Relaxed structures from a DFT study of the etch step HBr(g) → Br (on 1 Al and 2 Ni) + H (on 1 Al and 1 Ni) (HBr breaking its H-Br bond) on bare NiAl(110)

They can include metastable forms and reference structures, such as a clean host or a free molecule. Learned potentials proposed many of the starting structures, and made any amorphous part.

A slab (Al32BrHNi32), relaxed in r2SCAN+rVV10 with the first 32 atoms held:
66
Lattice="11.4299 0 0 -5.7149 8.0822 0 0 0 22.5" pbc="T T F"
Al 1.429 0 6
Al 4.286 0 6
Al 7.144 0 6
Al 10.001 0 6
Ni 0 2.021 6
Ni 2.857 2.021 6
Ni 5.715 2.021 6
Ni 8.572 2.021 6
Al -1.429 4.041 6
Al 1.429 4.041 6
Al 4.286 4.041 6
Al 7.144 4.041 6
Ni -2.857 6.062 6
Ni 0 6.062 6
Ni 2.857 6.062 6
Ni 5.715 6.062 6
Ni 0 0 8.021
Ni 2.857 0 8.021
Ni 5.715 0 8.021
Ni 8.572 0 8.021
Al -1.429 2.021 8.021
Al 1.429 2.021 8.021
Al 4.286 2.021 8.021
Al 7.144 2.021 8.021
Ni -2.857 4.041 8.021
Ni 0 4.041 8.021
Ni 2.858 4.041 8.021
Ni 5.715 4.041 8.021
Al -4.286 6.062 8.021
Al -1.429 6.062 8.021
Al 1.429 6.062 8.021
Al 4.286 6.062 8.021
Al 1.429 0 10.038
Al 4.286 0 10.037
Al 7.144 0 10.037
Al 10.001 0 10.037
Ni 0 2.02 10.012
Ni 2.858 2.02 10.01
Ni 5.715 2.022 10.009
Ni 8.572 2.021 10.01
Al -1.428 4.041 10.038
Al 1.428 4.041 10.038
Al 4.285 4.041 10.039
Al 7.145 4.041 10.039
Ni -2.856 6.062 10.011
Ni 0 6.062 10.012
Ni 2.856 6.061 10.01
Ni 5.715 6.06 10.009
Ni -0.002 0.001 11.939
Ni 2.859 0 11.941
Ni 5.716 -0.001 11.939
Ni 8.572 0 11.941
Ni -2.856 4.041 11.941
Ni 0 4.041 11.942
Ni 2.856 4.041 11.94
Ni 5.715 4.041 11.955
Al -1.429 2.02 12.138
Al 1.429 2.02 12.137
Al 4.286 2.017 12.131
Al 7.144 2.018 12.131
Al -4.286 6.065 12.13
Al -1.429 6.062 12.137
Al 1.429 6.061 12.137
Al 4.285 6.065 12.131
H 5.712 4.046 14.08
Br 5.711 4.053 15.553
